Relaxed structures: Fd-3m NdMg2(111) on Pmc21 AlGaN2(010) [wurtzite (10-10)]

1 cell of NdMg2(111) on 2 of AlGaN2(010), with [10-1] along [10-1]; the film is strained by +2.7% and −4.0% in the plane and +0.6% along its normal. The learned potential PET-MAD placed the film on the substrate, for up to three pairs of terminations. DFT then relaxed up to 6 Å on each side of the interface, with the rest of the substrate held and the rest of the film rigid, and the same atoms of each slab alone.

The interface (16 Al, 16 Ga, 12 Mg, 32 N and 6 Nd atoms), relaxed in r2SCAN+rVV10:
82
Lattice="3.1415 5.0877 0 -3.1415 5.0877 0 0 0 48" pbc="T T F"
N 0 1.965 6.627
N 0 7.053 6.627
Ga 0 0.17 6.84
Ga 0 5.258 6.84
Al -1.57 7.619 7.389
Al 1.572 7.619 7.389
N -1.57 4.422 7.495
N 1.571 4.422 7.495
N -1.571 6.983 9.231
N 1.57 6.983 9.231
Al -1.571 5.1 9.315
Al 1.571 5.1 9.315
N 0 4.499 10.14
N 0 9.587 10.14
Ga -0.001 2.53 10.158
Ga -0.001 7.618 10.158
Ga 0 0.002 11.998
N 0 1.963 12.027
Ga 0 5.09 11.998
N 0 7.051 12.027
Al -1.571 2.544 12.899
Al 1.571 2.544 12.899
N -1.571 4.433 12.936
N 1.571 4.433 12.936
Al -1.571 5.088 14.702
Al 1.571 5.088 14.702
N -1.571 6.976 14.664
N 1.571 6.976 14.664
Ga 0 2.546 15.603
N 0 4.507 15.574
Ga 0 7.634 15.603
N 0 9.595 15.574
Ga 0 0.002 17.433
Ga 0 5.09 17.433
N 0 1.963 17.462
N 0 7.051 17.462
Al -1.571 2.544 18.334
Al 1.571 2.544 18.334
N -1.571 4.433 18.372
N 1.571 4.433 18.372
Al -1.571 5.088 20.137
Al 1.571 5.088 20.137
N -1.571 6.976 20.099
N 1.571 6.976 20.099
Ga 0 2.546 21.038
N 0 4.507 21.009
Ga 0 7.634 21.038
N 0 9.595 21.009
N -0.009 1.957 22.893
Ga -3.13 5.089 22.862
Ga -0.012 5.089 22.862
N 0.008 7.045 22.893
Al -1.571 7.624 23.745
N -1.571 4.435 23.829
N 1.571 4.416 23.751
Al 1.571 7.624 23.803
Al 1.571 5.015 25.498
N -1.571 7.017 25.509
Al -1.571 5.125 25.606
N 1.571 6.919 25.569
Ga 0.032 2.552 26.539
N -0.003 4.543 26.511
Ga -0.032 7.64 26.539
N 0.003 9.63 26.512
Nd 1.57 5.712 28.262
Nd -1.571 4.052 28.695
Mg -1.572 7.38 28.913
Mg -0.034 1.551 31.26
Mg 1.571 4.085 31.252
Mg 0.032 6.637 31.259
Nd -1.572 4.16 33.06
Mg 1.569 5.871 33.736
Nd -1.57 7.475 34.334
Mg 0 10.113 36.249
Mg -0.001 5.023 36.252
Mg 1.573 7.567 36.25
Nd 1.564 2.544 38.22
Mg -1.576 4.141 38.754
Nd 1.56 5.754 39.394
Mg -1.581 5.8 41.227
Mg -0.033 3.256 41.257
Mg 0.009 8.341 41.256

The strained slab of Fd-3m NdMg2(111) alone (12 Mg and 6 Nd atoms), relaxed in r2SCAN+rVV10:
18
Lattice="3.1415 5.0877 0 -3.1415 5.0877 0 0 0 26.88" pbc="T T F"
Nd 1.575 5.551 6.976
Mg -1.569 7.207 7.296
Nd -1.572 3.813 8.103
Mg -0.006 1.319 9.903
Mg 1.573 3.855 9.91
Mg 0.008 6.406 9.902
Nd -1.57 3.958 11.837
Mg 1.572 5.594 12.429
Nd -1.567 7.198 13.027
Mg 0.001 4.746 14.944
Mg 1.576 7.29 14.943
Mg 0.003 9.835 14.941
Nd -1.575 7.355 16.913
Mg -1.573 3.864 17.447
Nd 1.563 5.476 18.086
Mg -0.03 2.978 19.95
Mg -1.578 5.523 19.92
Mg 0.011 8.064 19.949

The interface (16 Al, 16 Ga, 12 Mg, 32 N and 6 Nd atoms), relaxed in r2SCAN+rVV10:
82
Lattice="3.1415 5.0877 0 -3.1415 5.0877 0 0 0 48" pbc="T T F"
N 0 1.965 6.603
N 0 7.053 6.603
Ga 0 0.17 6.816
Ga 0 5.258 6.816
Al -1.57 7.619 7.365
Al 1.572 7.619 7.365
N -1.57 4.422 7.471
N 1.571 4.422 7.471
N -1.571 6.983 9.207
N 1.57 6.983 9.207
Al -1.571 5.1 9.291
Al 1.571 5.1 9.291
Ga -0.001 2.53 10.134
N 0 4.499 10.116
Ga -0.001 7.618 10.134
N 0 9.587 10.116
Ga 0 0.002 11.974
N 0 1.963 12.003
Ga 0 5.09 11.974
N 0 7.051 12.003
Al -1.571 2.544 12.875
Al 1.571 2.544 12.875
N -1.571 4.433 12.912
N 1.571 4.433 12.912
N -1.571 6.976 14.64
N 1.571 6.976 14.64
Al -1.571 5.088 14.678
Al 1.571 5.088 14.678
N 0 4.507 15.55
N 0 9.595 15.55
Ga 0 2.546 15.579
Ga 0 7.634 15.579
Ga 0 0.002 17.409
N 0 1.963 17.438
Ga 0 5.09 17.409
N 0 7.051 17.438
Al -1.571 2.544 18.31
Al 1.571 2.544 18.31
N -1.571 4.433 18.347
N 1.571 4.433 18.347
Al -1.571 5.088 20.113
Al 1.571 5.088 20.113
N -1.571 6.976 20.075
N 1.571 6.976 20.075
Ga 0 2.546 21.014
N 0 4.507 20.985
Ga 0 7.634 21.014
N 0 9.595 20.985
Ga 0 5.086 22.837
Ga 0 10.174 22.837
N 0.002 1.956 22.873
N -0.001 7.044 22.873
Al -1.57 7.629 23.748
Al 1.571 7.629 23.738
N -1.57 4.43 23.761
N 1.571 4.426 23.757
Al 1.571 5.049 25.531
Al -1.57 5.065 25.534
N 1.572 6.949 25.509
N -1.57 6.964 25.532
N -0.003 4.474 26.38
N 0.004 9.562 26.38
Ga -0.032 2.531 26.484
Ga 0.033 7.619 26.483
Mg 0.026 5.108 28.299
Mg 3.12 5.108 28.299
Mg -1.568 7.631 28.8
Nd 1.574 7.514 30.116
Mg -1.567 5.743 30.934
Nd 1.576 4.2 31.639
Mg 0.004 1.546 33.396
Mg -1.564 4.09 33.394
Mg 0.005 6.632 33.392
Nd 1.575 3.997 35.307
Mg 1.574 7.482 35.906
Nd -1.565 5.878 36.505
Mg 0.011 3.281 38.448
Mg 1.579 5.835 38.466
Mg 0.001 8.371 38.452
Nd -1.572 5.738 40.379
Mg 1.571 4.22 41.083
Nd -1.562 2.682 41.407

The strained slab of Fd-3m NdMg2(111) alone (12 Mg and 6 Nd atoms), relaxed in r2SCAN+rVV10:
18
Lattice="3.1415 5.0877 0 -3.1415 5.0877 0 0 0 26.88" pbc="T T F"
Mg -0.015 4.993 6.945
Mg -1.564 7.526 6.944
Mg 0.028 10.082 6.944
Nd 1.577 7.513 8.874
Mg -1.563 5.836 9.438
Nd 1.58 4.193 9.932
Mg 0.009 1.578 11.941
Mg -1.558 4.122 11.939
Mg 0.01 6.664 11.938
Nd 1.581 4.029 13.852
Mg 1.579 7.514 14.451
Nd -1.56 5.91 15.05
Mg 0.017 3.313 16.993
Mg 1.585 5.866 17.011
Mg 0.006 8.402 16.997
Nd -1.567 5.77 18.924
Mg 1.577 4.251 19.628
Nd -1.557 2.714 19.952
